Relaxed structures: I-42m Cu2WS4(001) on Fm-3m NaCl(100)

1 cell of Cu2WS4(001) on 2 of NaCl(100), with [100] along [001]; the film is strained by +2.9% and +2.9% in the plane and −3.2% along its normal. The learned potential PET-MAD placed the film on the substrate, for up to three pairs of terminations. DFT then relaxed up to 6 Å on each side of the interface, with the rest of the substrate held and the rest of the film rigid, and the same atoms of each slab alone.

The interface (14 Cl, 8 Cu, 14 Na, 16 S and 4 W atoms), relaxed in r2SCAN+rVV10:
56
Lattice="3.9255 3.9255 0 -3.9255 3.9255 0 0 0 50.4" pbc="T T F"
Cl -1.96 1.96 6.745
Cl -1.96 5.886 6.745
Na -3.922 3.925 6.851
Na 0.003 3.925 6.851
Na -1.952 1.968 9.558
Cl -3.923 3.925 9.59
Cl 0.002 3.925 9.59
Na -1.952 5.893 9.558
Na 0 0 12.357
Cl -1.963 1.963 12.357
Cl 1.963 1.963 12.357
Na 0 3.926 12.357
Cl 0 0 15.132
Na -1.963 1.963 15.132
Na 1.963 1.963 15.132
Cl 0 3.926 15.132
Na 0 0 17.908
Cl -1.963 1.963 17.908
Cl 1.963 1.963 17.908
Na 0 3.926 17.908
Cl 0.006 0.011 20.68
Na -1.96 1.971 20.71
Cl 0.006 3.93 20.68
Na -1.953 5.896 20.709
Na 0.011 0.024 23.397
Na 0.011 3.928 23.397
Cl -1.965 1.979 23.534
Cl -1.937 5.904 23.532
S 0.035 0.205 26.392
S 0.035 3.933 26.39
W 0.035 2.069 27.624
Cu -1.928 4.032 27.639
Cu 1.998 4.032 27.638
S -1.805 2.07 28.891
S 1.874 2.07 28.891
S -3.89 3.928 31.309
S 0.033 4.15 31.304
Cu -1.928 4.032 32.553
Cu 1.996 4.04 32.552
W 0.031 6 32.552
S -2.046 2.072 33.802
S -1.818 6.001 33.798
S 0.033 0.225 36.196
S 0.035 3.928 36.201
W 0.031 2.075 37.445
Cu -1.929 4.04 37.445
Cu 1.997 4.032 37.445
S -1.818 2.075 38.691
S 1.879 2.072 38.695
S -3.895 3.917 41.138
S 0.031 4.153 41.137
Cu -1.932 4.032 42.382
Cu 1.996 4.037 42.383
W 0.03 5.997 42.401
S -1.818 5.997 43.649
S -2.05 2.071 43.656

The strained slab of I-42m Cu2WS4(001) alone (8 Cu, 16 S and 4 W atoms), relaxed in r2SCAN+rVV10:
28
Lattice="3.9255 3.9255 0 -3.9255 3.9255 0 0 0 30.72" pbc="T T F"
S 0.038 0.232 6.703
S 0.037 3.93 6.707
W 0.038 2.081 7.954
Cu -1.923 4.049 7.973
Cu 2.006 4.038 7.972
S -1.807 2.08 9.216
S 1.879 2.079 9.222
S -3.885 3.935 11.67
S 0.038 4.157 11.665
Cu -1.923 4.039 12.914
Cu 2.002 4.047 12.913
W 0.036 6.007 12.913
S -2.041 2.079 14.163
S -1.812 6.008 14.159
S 0.038 0.232 16.557
S 0.041 3.935 16.562
W 0.036 2.082 17.806
Cu -1.924 4.047 17.806
Cu 2.003 4.039 17.806
S -1.812 2.082 19.052
S 1.885 2.079 19.056
S -3.89 3.924 21.499
S 0.037 4.16 21.498
Cu -1.926 4.039 22.743
Cu 2.001 4.044 22.744
W 0.035 6.004 22.762
S -2.044 2.078 24.017
S -1.812 6.004 24.01
